Relaxed point defects in Gd3Ni2 (C2/m)

Each is one defect in a periodic cell, named by the atoms that it adds and removes. Nearby atoms may have rearranged, and its site needn't be the most stable one. Unless it was free, the lattice is the bulk crystal's, which may come from another functional.

One interstitial H atom (Gd12HNi8, net moment 92 μB), relaxed in r2SCAN with the lattice free:
21
Lattice="6.7019 -1.8565 -0.1151 -0.0005 7.4233 0.0008 3.8502 1.8561 9.1641" pbc="T T T"
Gd 4.945 1.859 -0.077
Gd 4.941 5.574 -0.083
Gd 1.766 0.009 -0.015
Gd 1.769 3.716 -0.008
Ni 6.802 -0.001 1.187
Ni 6.805 3.727 1.187
Ni 2.571 1.852 2.078
Ni 2.569 5.584 2.088
Gd 4.454 -0.002 2.933
Gd 4.451 3.726 2.922
Gd 7.573 1.864 3.289
Gd 7.561 5.572 3.296
H 5.28 5.574 4.537
Gd 2.989 1.859 5.783
Gd 3 5.575 5.777
Gd 6.107 3.726 6.139
Gd 6.11 7.421 6.151
Ni 7.991 1.872 6.994
Ni 7.992 5.563 6.985
Ni 3.759 3.725 7.885
Ni 3.756 7.42 7.886
